Relaxed structures from a DFT study of a Si dangling bond (backed by two Ge and one O) near the interface of HfO2/SiO2 on Si0.75Ge0.25(001) strained to Si

They can include metastable forms and reference structures, such as a clean host or a free molecule. Learned potentials proposed many of the starting structures, and made any amorphous part.

A reaction's end (Ge22H4Hf33O130Si100), relaxed in r2SCAN:
289
Lattice="10.8885 0 0 0 10.8885 0 1.0626 -0.3853 38.1647" pbc="T T T"
O 2.845 2.801 0.078
O 8.351 8.123 0.135
Si 4.33 9.604 0.071
Si 4.051 3.896 0.221
Si 2.182 7.232 0.232
Si 9.506 9.269 0.193
Si 1.639 1.729 0.35
Si 7.192 7.018 0.431
Si 9.147 3.563 0.473
Si 7.487 1.804 0.565
Ge 2.916 0.029 1.506
Si 0.337 8.192 1.456
Si 8.533 0.037 1.644
Si 5.664 2.804 1.635
Si 3.116 5.591 1.606
Ge 5.574 8.255 1.62
Ge 8.32 5.402 1.715
Ge 0.09 2.76 1.752
Si 4.295 1.383 2.944
Ge 1.584 4.265 2.949
Si 9.87 6.812 2.908
Si 1.567 9.568 2.96
Ge 7.039 9.612 2.983
Si 6.947 4.111 3.138
Si 4.384 6.84 3.113
Si 9.782 1.314 3.168
Ge 2.948 2.779 4.334
Ge 8.456 8.17 4.325
Si 5.639 0.064 4.373
Si 8.366 2.728 4.429
Si 0.232 5.535 4.411
Si 2.937 8.221 4.36
Si 0.284 -0.025 4.458
Si 5.677 5.493 4.515
Si 1.592 6.876 5.745
Si 1.607 1.401 5.784
Si 6.996 1.385 5.758
Si 4.281 4.126 5.779
Si 9.762 4.121 5.763
Si 7.08 6.851 5.809
Si 9.772 9.537 5.767
Si 4.308 9.568 5.761
Ge 8.378 0.016 7.131
Ge 5.628 2.735 7.143
Si 0.23 2.756 7.149
Si 2.985 0.068 7.15
Ge 2.927 5.503 7.154
Si 8.436 5.491 7.163
Ge 0.206 8.165 7.165
Si 5.686 8.213 7.152
Si 9.757 1.389 8.517
Si 1.564 4.125 8.541
Ge 7.019 4.14 8.532
Si 4.341 6.84 8.535
Ge 1.592 9.59 8.533
Si 4.31 1.388 8.582
Si 9.746 6.818 8.594
Si 7.029 9.552 8.557
Si 5.706 0.042 9.928
Si 11.055 0.02 9.904
Ge 8.375 2.716 9.941
Si 2.964 2.81 9.897
Si 5.651 5.486 9.938
Si 11.115 5.463 9.945
Ge 2.983 8.195 9.947
Si 8.379 8.199 9.939
Si 1.569 1.413 11.131
Si 9.718 4.128 11.28
Si 1.58 6.823 11.32
Si 7.002 6.845 11.286
Si 4.389 9.577 11.287
Si 9.712 9.559 11.348
Si 7.017 1.358 11.391
Si 4.326 4.129 11.352
Ge 2.972 0.12 12.508
Ge 11.069 2.672 12.545
Si 2.99 5.546 12.701
Ge 8.348 5.488 12.691
Ge 5.694 8.201 12.749
Si 11.11 8.192 12.678
Si 8.349 -0.012 12.795
Si 5.673 2.743 12.759
Ge 1.574 4.085 13.887
Si 1.658 9.606 13.873
Si 4.299 1.343 14.079
Si 9.778 1.331 14.065
Si 9.756 6.86 14.08
Si 6.997 4.114 14.158
Si 4.247 6.92 14.187
Ge 7.045 9.535 14.35
Si 2.647 2.509 15.233
Si 10.928 5.221 15.237
Si 0.553 0.182 15.298
Si 8.72 2.979 15.322
Si 5.849 5.764 15.449
Si 3.265 8.776 15.355
Si 5.062 10.426 15.403
Si 8.26 7.841 15.627
O 1.578 1.38 15.746
O 9.826 4.11 15.808
O 7.07 6.758 15.892
H 0.805 5.828 16.347
O 3.067 3.306 16.586
O 8.174 2.205 16.659
O 11.189 10.248 16.704
H 5.301 -0.032 16.812
O 2.474 8.65 16.825
O 5.128 5.405 16.871
O 8.9 8.079 17.129
Si 1.273 9.363 17.676
Si 2.591 3.382 18.127
O 6.465 3.536 18.068
Si 7.857 2.712 18.161
O 1.065 3.973 18.242
O 10.033 5.909 18.17
Si 5.312 4.649 18.277
Si 9.787 7.499 18.366
O 11.218 8.253 18.385
O 9.22 3.467 18.66
O 2.68 1.906 18.758
O 3.822 4.226 18.797
Si 10.498 4.486 18.812
O 1.959 10.266 18.835
O 7.463 1.484 19.114
O 5.944 5.573 19.452
Si 2.057 0.754 19.683
O 9.002 7.735 19.798
O 11.44 1.268 20.049
O 6.656 10.063 20.141
Si 7.523 0.539 20.409
O 10.719 4.726 20.388
O 9.115 0.241 20.616
O 2.914 0.561 21.037
Si 6.372 5.176 20.965
Si 10.382 1.021 21.218
O 7.816 4.52 21.245
Si 9.182 7.979 21.393
Hf 5.986 8.787 21.464
O 5.268 4.144 21.594
O 6.365 6.646 21.677
O 7.055 1.209 21.797
O 3.236 5.744 21.827
O 10.347 8.944 21.765
Hf 9.704 4.452 21.989
O 10.019 2.404 22.064
O 4.137 8.216 22.058
O 9.306 6.568 22.246
O 7.837 8.557 22.216
O 2.832 3.129 22.327
O 1.536 7.685 22.314
Si 3.873 4.35 22.352
O 11.044 0.271 22.498
Si 2.998 7.169 22.536
O 5.384 10.259 22.732
Hf 3.125 1.02 22.946
O 11.275 4.802 23.311
Hf 0.68 9.221 23.292
Hf 7.562 6.617 23.495
O 2.573 9.941 23.452
Hf 6.561 0.839 23.684
O 4.882 1.94 23.738
O 1.574 1.803 23.902
O 3.825 4.581 24.012
O 6.452 4.989 23.987
Hf 10.419 1.527 24.116
O 8.842 4.848 24.116
O 8.391 1.967 24.166
O 3.328 7.187 24.212
O 5.864 7.594 24.214
Hf 1.829 3.816 24.336
Hf 4.426 9.175 24.283
O 11.444 7.811 24.824
Hf 10.411 6.016 24.897
O 10.617 10.589 24.894
O 8.71 7.434 24.953
O 6.204 10.134 25.045
O 3.697 0.322 25.22
Hf 7.488 3.589 25.179
Hf 5.021 5.904 25.151
O 10.977 3.059 25.421
O 1.36 5.463 25.633
O 6.561 1.656 25.701
Hf 4.521 2.182 25.876
O 2.697 2.996 26.062
O 5.569 3.993 26.098
Hf 2.139 7.3 26.173
O 3.696 8.757 26.188
O 6.681 6.251 26.492
O 3.739 6.003 26.674
O 8.586 9.749 26.683
O 9.769 5.973 26.774
Hf 6.804 -0.26 26.907
Hf 8.278 7.566 26.945
Hf 10.503 10.405 26.948
O 1.434 0.76 27.013
O 1.258 9.102 27.029
O 7.975 3.732 27.075
Hf 3 10.458 27.06
O 9.901 1.436 27.196
Hf 0.914 2.698 27.315
O 4.668 0.878 27.512
O 6.468 8.802 27.706
Hf 6.488 4.893 28.057
O 1.923 6.884 28.234
O 9.95 7.92 28.185
O 7.242 1.115 28.347
O 10.364 3.892 28.376
Hf 8.854 2.47 28.547
O 2.216 3.763 28.483
O 4.882 3.654 28.624
Hf 3.354 5.445 28.659
O 8.002 6.146 28.718
Hf 9.932 5.832 28.912
O 5.199 6.369 29.01
O 2.742 9.707 29.023
O 10.595 10.312 29.032
Hf 11.698 8.488 29.138
Hf 5.571 1.857 29.361
O 0.882 1.848 29.517
Hf 5.736 8.311 29.533
O 7.276 3.446 29.573
O 5.385 10.475 29.816
O 3.698 1.496 30.054
O 11.043 6.908 30.276
O 9.232 1.838 30.447
Hf 2.318 2.95 30.37
O 2.856 5.088 30.541
O 7.353 8.182 30.51
Hf 10.873 0.462 30.745
Hf 3.579 10.351 30.671
O 9.511 4.613 30.942
O 4.372 8.454 31.026
O 0.888 9.338 31.047
O 5.835 2.464 31.403
Hf 7.899 3.215 31.561
O 1.918 0.842 31.762
O 1.029 3.65 31.851
Si 7.684 8.381 32.077
O 3.485 3.368 32.218
Si 10.547 4.457 32.164
O 7.046 4.899 32.239
O 9.145 7.828 32.349
Hf 11.139 7.834 32.298
O 9.859 0.068 32.447
O 2.365 7.184 32.398
O 7.432 9.935 32.439
Hf 2.486 5.162 32.63
Si 4.806 2.583 32.668
O 7.786 1.689 32.842
O 11.201 5.781 32.807
O 3.19 9.824 32.836
O 6.477 7.569 32.899
Si 8.38 0.213 33.065
Si 2.722 0.457 33.148
O 4.233 1.105 33.053
O 4.699 5.927 33.093
Hf 4.031 7.935 33.089
Si 6.347 5.918 33.248
O 9.73 3.538 33.275
O 5.411 3.319 33.994
O 11.176 8.684 34.086
O 1.904 0.757 34.472
O 2.435 5.195 34.592
O 8.215 -0.004 34.697
O 7.153 5.82 34.664
Si 9.953 3.382 34.933
O 3.376 7.637 34.933
O 11.486 2.85 35.244
O 9.25 7.42 35.386
O 8.808 2.391 35.534
O 3.454 2.545 35.475
Si 5.071 2.808 35.52
O 9.558 4.845 35.473
Si 10.74 8.104 35.521
Si 7.726 1.196 35.642
O 6.144 1.552 35.62
Si 1.94 1.926 35.607
Si 8.445 6.037 35.641
Si 2.442 6.465 35.595
O 11.809 6.95 35.895
O 10.787 9.203 36.748
O 5.452 3.78 36.766
O 1.879 1.234 37.063
O 2.943 5.964 37.052
O 7.83 6.008 37.137
O 7.885 0.609 37.237
H 10.679 3.576 37.303
H 7.158 -0.121 37.445
O 4.219 8.042 37.864

A reaction's end (Ge22H4Hf33O130Si100), relaxed in r2SCAN:
289
Lattice="10.8885 0 0 0 10.8885 0 1.0626 -0.3853 38.1647" pbc="T T T"
O 2.838 2.788 0.09
O 8.316 8.138 0.132
Si 4.053 3.873 0.223
Si 9.466 9.287 0.202
Si 1.617 1.731 0.344
Si 1.988 7.075 0.298
Si 7.176 7.011 0.419
Si 7.509 1.821 0.489
Si 9.147 3.589 0.487
Ge 2.885 -0.015 1.46
Si 0.259 8.189 1.504
Ge 5.5 8.248 1.542
Si 8.508 0.066 1.639
Si 5.677 2.783 1.609
Si 3.109 5.55 1.634
Ge 8.297 5.41 1.729
Ge 0.075 2.761 1.757
Si 4.281 1.36 2.9
Si 9.817 6.801 2.947
Ge 6.986 9.612 2.926
Ge 1.558 4.241 2.97
Si 1.552 9.559 2.961
Si 6.918 4.104 3.131
Si 4.362 6.855 3.103
Si 9.768 1.309 3.172
Ge 2.937 2.748 4.32
Ge 8.394 8.18 4.315
Si 5.61 0.053 4.351
Si 8.344 2.725 4.423
Si 0.207 5.525 4.424
Si 2.914 8.216 4.364
Si 0.262 -0.029 4.46
Si 5.653 5.491 4.503
Si 6.97 1.375 5.74
Si 1.568 6.87 5.748
Si 1.591 1.39 5.785
Si 4.257 4.116 5.763
Si 9.736 4.111 5.768
Si 7.048 6.847 5.807
Si 9.735 9.535 5.754
Si 4.288 9.566 5.758
Ge 8.352 0.015 7.124
Si 0.21 2.747 7.147
Ge 5.608 2.729 7.13
Ge 2.906 5.49 7.147
Si 2.966 0.062 7.152
Si 8.411 5.488 7.159
Si 5.66 8.209 7.152
Ge 11.062 8.162 7.155
Si 9.734 1.383 8.513
Si 1.543 4.118 8.54
Ge 6.997 4.132 8.525
Si 4.317 6.831 8.531
Ge 1.566 9.583 8.526
Si 4.292 1.384 8.578
Si 9.723 6.813 8.591
Si 7.008 9.548 8.554
Si 5.688 0.039 9.926
Si 11.034 0.015 9.901
Ge 8.355 2.712 9.938
Si 2.945 2.805 9.894
Si 5.63 5.479 9.934
Si 11.094 5.459 9.942
Ge 2.959 8.187 9.941
Si 8.358 8.195 9.937
Si 1.549 1.407 11.127
Si 9.699 4.123 11.278
Si 1.56 6.817 11.319
Si 6.982 6.838 11.282
Si 4.369 9.57 11.281
Si 9.694 9.555 11.346
Si 6.999 1.353 11.388
Si 4.307 4.124 11.35
Ge 2.953 0.114 12.503
Ge 11.052 2.668 12.543
Si 2.973 5.542 12.699
Ge 8.33 5.483 12.69
Ge 5.676 8.197 12.745
Si 11.092 8.188 12.676
Si 8.333 -0.015 12.793
Si 5.657 2.739 12.756
Ge 1.559 4.079 13.886
Si 1.642 9.602 13.873
Si 4.283 1.337 14.072
Si 9.764 1.326 14.065
Si 9.74 6.855 14.077
Si 6.981 4.107 14.158
Si 4.233 6.914 14.187
Ge 7.03 9.529 14.347
Si 2.636 2.506 15.231
Si 10.913 5.216 15.234
Si 0.541 0.18 15.299
Si 8.706 2.973 15.323
Si 5.836 5.76 15.449
Si 3.253 8.773 15.352
Si 5.048 10.423 15.399
Si 8.248 7.837 15.628
O 1.565 1.379 15.746
O 9.811 4.106 15.806
O 7.058 6.755 15.891
H 0.789 5.826 16.343
O 3.064 3.301 16.583
O 8.168 2.198 16.662
O 11.18 10.248 16.707
H 5.285 -0.033 16.807
O 2.466 8.65 16.824
O 5.121 5.402 16.874
O 8.892 8.071 17.13
Si 1.267 9.363 17.677
Si 2.59 3.378 18.125
O 6.465 3.536 18.069
Si 7.856 2.709 18.164
O 1.064 3.971 18.238
O 10.03 5.906 18.173
Si 5.311 4.647 18.28
Si 9.782 7.496 18.366
O 11.212 8.252 18.384
O 9.221 3.463 18.66
O 2.679 1.902 18.755
O 3.821 4.22 18.798
Si 10.499 4.483 18.812
O 1.954 10.263 18.837
O 7.462 1.486 19.123
O 5.945 5.571 19.455
Si 2.058 0.752 19.685
O 9.003 7.734 19.801
O 11.445 1.269 20.055
O 6.661 10.065 20.149
Si 7.528 0.54 20.417
O 10.724 4.721 20.387
O 9.12 0.242 20.62
O 2.919 0.561 21.037
Si 6.382 5.177 20.966
Si 10.386 1.021 21.224
O 7.826 4.521 21.244
Si 9.193 7.98 21.396
Hf 5.995 8.787 21.473
O 5.28 4.145 21.599
O 6.377 6.647 21.678
O 7.063 1.209 21.807
O 3.247 5.744 21.831
O 10.36 8.943 21.765
Hf 9.713 4.451 21.992
O 10.026 2.404 22.071
O 4.146 8.217 22.057
O 9.318 6.568 22.248
O 7.85 8.557 22.223
O 2.846 3.128 22.331
O 1.546 7.684 22.32
Si 3.885 4.351 22.356
O 11.048 0.27 22.503
Si 3.009 7.171 22.539
O 5.393 10.261 22.742
Hf 3.14 1.019 22.945
O 11.287 4.799 23.313
Hf 0.691 9.222 23.294
Hf 7.575 6.619 23.498
O 2.584 9.943 23.457
Hf 6.574 0.836 23.696
O 4.894 1.937 23.749
O 1.589 1.8 23.902
O 3.837 4.584 24.015
O 6.465 4.99 23.991
Hf 10.432 1.526 24.123
O 8.854 4.848 24.118
O 8.404 1.964 24.174
O 3.34 7.19 24.215
O 5.875 7.596 24.213
Hf 1.842 3.814 24.339
Hf 4.437 9.178 24.292
O 11.456 7.815 24.83
Hf 10.423 6.017 24.898
O 10.634 10.589 24.903
O 8.721 7.434 24.956
O 6.219 10.131 25.057
O 3.714 0.316 25.234
Hf 7.498 3.589 25.181
Hf 5.035 5.905 25.153
O 10.995 3.055 25.426
O 1.373 5.464 25.632
O 6.575 1.655 25.71
Hf 4.535 2.178 25.885
O 2.712 2.995 26.067
O 5.581 3.993 26.103
Hf 2.151 7.301 26.174
O 3.712 8.753 26.197
O 6.69 6.257 26.498
O 3.752 6.004 26.675
O 8.601 9.748 26.691
O 9.783 5.977 26.774
Hf 6.82 -0.263 26.92
O 1.456 0.756 27.024
Hf 8.294 7.565 26.952
O 1.28 9.103 27.039
Hf 10.521 10.401 26.956
O 7.989 3.739 27.074
Hf 3.022 10.453 27.076
O 9.922 1.432 27.203
Hf 0.935 2.696 27.321
O 4.688 0.875 27.525
O 6.487 8.807 27.736
Hf 6.504 4.898 28.063
O 1.935 6.882 28.233
O 9.97 7.924 28.189
O 7.259 1.111 28.361
O 10.386 3.893 28.366
Hf 8.87 2.477 28.544
O 2.234 3.775 28.486
O 4.895 3.656 28.635
Hf 3.373 5.456 28.655
O 8.02 6.15 28.716
Hf 9.953 5.835 28.917
O 5.212 6.379 29.018
O 2.785 9.682 29.041
O 10.62 10.311 29.044
Hf 0.833 8.49 29.143
Hf 5.589 1.858 29.372
O 0.923 1.846 29.517
O 7.294 3.449 29.57
Hf 5.746 8.318 29.562
O 5.393 10.462 29.846
O 3.717 1.482 30.063
O 11.067 6.919 30.281
O 9.279 1.864 30.437
Hf 2.353 2.952 30.359
O 2.888 5.116 30.547
O 7.361 8.176 30.537
Hf 3.588 10.343 30.705
Hf 10.894 0.47 30.751
O 9.533 4.651 30.896
O 4.404 8.452 31.105
O 0.933 9.336 31.054
O 5.845 2.48 31.401
Hf 7.923 3.226 31.56
O 1.942 0.822 31.773
O 1.05 3.667 31.813
Si 10.571 4.485 32.115
Si 7.695 8.381 32.104
O 3.5 3.367 32.222
O 7.054 4.911 32.23
Hf 11.147 7.853 32.305
O 9.869 0.059 32.431
O 9.159 7.82 32.359
O 2.39 7.204 32.489
O 7.448 9.929 32.473
Hf 2.508 5.164 32.611
Si 4.825 2.58 32.674
O 7.802 1.682 32.78
O 11.236 5.796 32.775
O 6.488 7.568 32.929
O 3.201 9.812 32.91
O 4.248 1.097 33.041
Si 8.398 0.222 33.083
O 4.707 5.931 33.122
Hf 4.056 7.938 33.147
Si 2.736 0.456 33.17
O 9.745 3.573 33.211
Si 6.362 5.913 33.257
O 5.429 3.304 34.002
O 11.175 8.712 34.09
O 1.904 0.77 34.478
O 2.421 5.142 34.581
O 8.256 0.045 34.703
O 7.165 5.807 34.67
Si 9.964 3.42 34.879
O 3.432 7.555 35.095
O 11.494 2.876 35.213
O 8.768 2.492 35.399
O 9.623 4.903 35.411
O 9.227 7.457 35.386
O 3.476 2.53 35.476
Si 5.104 2.782 35.534
Si 10.722 8.124 35.516
Si 1.943 1.954 35.6
Si 8.47 6.042 35.626
Si 2.378 6.376 35.603
Si 7.794 1.219 35.715
O 6.185 1.555 35.662
O 11.775 6.936 35.849
H 3.941 7.892 36.717
O 5.434 3.789 36.774
O 10.81 9.192 36.762
O 1.856 1.266 37.059
O 2.782 5.842 37.092
O 7.865 5.973 37.125
O 8.138 0.771 37.214
H 10.699 3.64 37.33
O 4.029 7.938 37.712
Si 5.353 9.229 38.102

A reaction's end (Ge22H4Hf33O130Si100), relaxed in r2SCAN:
289
Lattice="10.8885 0 0 0 10.8885 0 1.0626 -0.3853 38.1647" pbc="T T T"
O 2.842 2.769 0.082
O 8.311 8.138 0.13
Si 4.049 3.865 0.225
Si 9.477 9.274 0.203
Si 1.594 1.752 0.329
Si 1.999 7.06 0.295
Si 4.07 9.392 0.282
Si 7.206 6.983 0.404
Si 7.503 1.805 0.489
Si 9.142 3.575 0.488
Ge 2.827 0.06 1.543
Si 0.244 8.141 1.501
Si 8.515 0.054 1.637
Si 5.677 2.777 1.61
Si 3.07 5.509 1.64
Ge 5.588 8.183 1.632
Ge 8.303 5.393 1.736
Ge 0.067 2.757 1.766
Si 4.294 1.378 2.939
Ge 1.557 4.214 2.998
Si 9.808 6.793 2.964
Si 1.519 9.525 2.971
Ge 7.02 9.617 2.971
Si 6.915 4.094 3.136
Si 4.335 6.809 3.112
Si 9.766 1.296 3.176
Ge 8.402 8.163 4.349
Si 5.612 0.044 4.374
Ge 2.931 2.739 4.358
Si 8.345 2.716 4.429
Si 0.201 5.51 4.436
Si 2.911 8.202 4.371
Si 0.257 -0.043 4.471
Si 5.65 5.475 4.515
Si 1.587 1.37 5.804
Si 6.974 1.37 5.756
Si 4.257 4.108 5.786
Si 9.733 4.099 5.781
Si 7.04 6.833 5.825
Si 1.565 6.856 5.757
Si 9.74 9.522 5.776
Si 4.284 9.551 5.769
Ge 8.354 0.006 7.139
Ge 5.61 2.72 7.147
Si 2.965 0.045 7.167
Si 0.208 2.735 7.16
Ge 2.904 5.484 7.163
Si 8.408 5.475 7.172
Si 5.655 8.197 7.167
Ge 11.068 8.15 7.172
Si 9.734 1.373 8.528
Ge 6.997 4.123 8.543
Si 4.314 6.822 8.547
Ge 1.568 9.57 8.544
Si 4.291 1.373 8.588
Si 1.541 4.107 8.55
Si 9.722 6.801 8.602
Si 7.007 9.538 8.564
Si 5.688 0.03 9.936
Si 11.034 0.004 9.913
Si 2.945 2.795 9.904
Si 5.63 5.47 9.947
Si 8.358 8.185 9.946
Ge 8.356 2.702 9.952
Si 11.093 5.449 9.952
Ge 2.959 8.177 9.958
Si 1.55 1.398 11.137
Si 9.699 4.114 11.289
Si 1.558 6.807 11.33
Si 6.982 6.83 11.293
Si 4.37 9.563 11.292
Si 6.998 1.344 11.4
Si 4.306 4.114 11.361
Si 9.693 9.545 11.356
Ge 2.954 0.107 12.513
Ge 11.053 2.659 12.552
Si 2.972 5.533 12.708
Ge 8.33 5.474 12.699
Si 11.092 8.18 12.686
Si 8.332 -0.024 12.803
Si 5.657 2.731 12.766
Ge 5.678 8.19 12.754
Ge 1.559 4.071 13.893
Si 1.641 9.594 13.881
Si 4.283 1.33 14.082
Si 9.764 1.318 14.072
Si 9.739 6.847 14.085
Si 6.98 4.1 14.167
Si 4.232 6.909 14.192
Ge 7.03 9.522 14.356
Si 2.636 2.5 15.238
Si 10.914 5.21 15.241
Si 0.54 0.173 15.306
Si 8.706 2.966 15.329
Si 3.252 8.766 15.36
Si 5.048 10.415 15.408
Si 5.833 5.754 15.455
Si 8.248 7.83 15.633
O 1.564 1.372 15.75
O 9.812 4.099 15.809
O 7.058 6.747 15.894
H 0.795 5.82 16.346
O 3.064 3.3 16.585
O 8.169 2.19 16.666
O 11.18 10.24 16.712
H 5.286 -0.041 16.816
O 2.465 8.643 16.829
O 5.109 5.404 16.875
O 8.893 8.069 17.13
Si 1.267 9.357 17.685
Si 2.59 3.374 18.129
O 6.469 3.545 18.054
Si 7.854 2.71 18.166
O 1.064 3.967 18.238
O 10.027 5.901 18.166
Si 5.309 4.648 18.281
Si 9.781 7.491 18.368
O 11.212 8.243 18.387
O 9.221 3.459 18.66
O 2.68 1.895 18.751
O 3.822 4.215 18.8
Si 10.498 4.481 18.813
O 1.954 10.259 18.84
O 7.446 1.492 19.123
O 5.944 5.573 19.451
Si 2.059 0.75 19.688
O 8.998 7.731 19.797
O 11.446 1.27 20.051
O 6.659 10.065 20.143
Si 7.524 0.541 20.414
O 10.725 4.726 20.385
O 9.119 0.249 20.604
O 2.92 0.561 21.038
Si 6.382 5.182 20.964
Si 10.383 1.025 21.218
O 7.826 4.524 21.236
Si 9.191 7.984 21.391
Hf 5.993 8.793 21.473
O 5.279 4.15 21.593
O 6.379 6.654 21.671
O 10.361 8.947 21.749
O 7.065 1.208 21.804
O 3.245 5.748 21.823
Hf 9.711 4.456 21.991
O 4.142 8.221 22.043
O 10.024 2.409 22.062
O 9.317 6.573 22.243
O 7.85 8.565 22.218
O 2.847 3.131 22.324
Si 3.883 4.355 22.35
O 1.543 7.687 22.312
O 11.038 0.273 22.498
Si 3.007 7.175 22.53
O 5.385 10.269 22.736
Hf 3.142 1.024 22.947
O 11.286 4.805 23.306
Hf 0.687 9.225 23.286
Hf 7.575 6.628 23.495
O 2.579 9.945 23.451
Hf 6.572 0.841 23.693
O 4.896 1.948 23.743
O 1.585 1.804 23.894
O 3.834 4.59 24.008
O 6.464 4.998 23.978
Hf 10.429 1.53 24.119
O 8.854 4.854 24.111
O 8.402 1.971 24.165
O 3.34 7.197 24.206
O 5.873 7.606 24.201
Hf 1.84 3.819 24.332
Hf 4.432 9.184 24.286
O 11.456 7.818 24.821
Hf 10.423 6.023 24.893
O 8.724 7.443 24.948
O 10.63 10.592 24.894
Hf 5.033 5.913 25.143
O 6.214 10.137 25.05
O 3.71 0.326 25.217
Hf 7.496 3.596 25.171
O 10.993 3.063 25.417
O 1.373 5.47 25.626
O 6.574 1.661 25.705
Hf 4.535 2.188 25.879
O 2.711 3.001 26.058
O 5.581 4.001 26.089
Hf 2.15 7.306 26.169
O 3.709 8.761 26.189
O 6.693 6.261 26.482
O 3.753 6.012 26.667
O 8.597 9.758 26.681
O 9.783 5.984 26.768
Hf 6.813 -0.256 26.915
Hf 8.292 7.575 26.943
Hf 10.515 10.409 26.948
O 1.449 0.764 27.008
O 1.274 9.108 27.028
O 7.99 3.745 27.064
Hf 3.014 10.462 27.063
O 9.918 1.441 27.191
Hf 0.932 2.704 27.315
O 4.685 0.878 27.511
O 6.488 8.804 27.715
Hf 6.503 4.904 28.049
O 1.937 6.891 28.229
O 9.966 7.933 28.179
O 7.26 1.121 28.349
O 10.383 3.901 28.359
Hf 8.87 2.483 28.535
O 2.234 3.778 28.477
O 4.898 3.656 28.612
Hf 3.372 5.459 28.651
O 8.016 6.16 28.706
Hf 9.948 5.842 28.909
O 5.217 6.376 29.005
O 2.764 9.708 29.025
O 10.613 10.322 29.032
Hf 0.827 8.499 29.136
Hf 5.591 1.868 29.361
O 0.917 1.855 29.505
Hf 5.758 8.316 29.546
O 7.292 3.457 29.56
O 5.403 10.472 29.818
O 3.722 1.495 30.053
O 11.061 6.925 30.272
O 9.27 1.868 30.43
Hf 2.35 2.957 30.357
O 2.898 5.1 30.538
O 7.374 8.192 30.524
Hf 10.892 0.477 30.742
Hf 3.6 10.35 30.678
O 9.53 4.654 30.892
O 4.395 8.457 31.046
O 0.912 9.349 31.044
O 5.843 2.492 31.395
Hf 7.921 3.231 31.551
O 1.94 0.844 31.758
O 1.046 3.675 31.809
Si 10.567 4.491 32.111
Si 7.702 8.392 32.094
O 3.493 3.367 32.228
O 7.064 4.917 32.226
Hf 11.155 7.856 32.299
O 9.873 0.08 32.433
O 2.383 7.199 32.417
O 9.162 7.83 32.36
O 7.453 9.939 32.466
Hf 2.504 5.171 32.615
Si 4.824 2.588 32.67
O 7.797 1.693 32.785
O 11.224 5.8 32.779
O 6.49 7.578 32.909
O 3.204 9.825 32.857
O 4.254 1.104 33.04
Si 8.399 0.233 33.077
Si 2.741 0.463 33.147
O 4.714 5.93 33.094
Hf 4.044 7.938 33.117
O 9.744 3.573 33.209
Si 6.364 5.925 33.242
O 5.433 3.309 34.002
O 11.188 8.71 34.089
O 1.916 0.769 34.464
O 2.428 5.176 34.578
O 8.252 0.05 34.701
O 7.175 5.825 34.655
Si 9.967 3.421 34.871
O 3.405 7.59 34.973
O 11.495 2.873 35.207
O 8.776 2.493 35.411
O 9.627 4.901 35.413
O 9.249 7.457 35.395
O 3.477 2.533 35.479
Si 5.104 2.786 35.53
Si 10.748 8.125 35.52
Si 1.945 1.953 35.583
Si 8.479 6.048 35.611
Si 2.428 6.428 35.599
Si 7.794 1.225 35.71
O 6.181 1.552 35.663
O 11.809 6.959 35.88
O 5.44 3.781 36.781
O 10.809 9.2 36.769
O 1.85 1.264 37.047
O 2.838 5.855 37.068
O 7.866 5.972 37.114
O 8.117 0.761 37.214
H 5.787 9.579 37.241
H 10.703 3.627 37.335
O 4.018 7.909 37.97
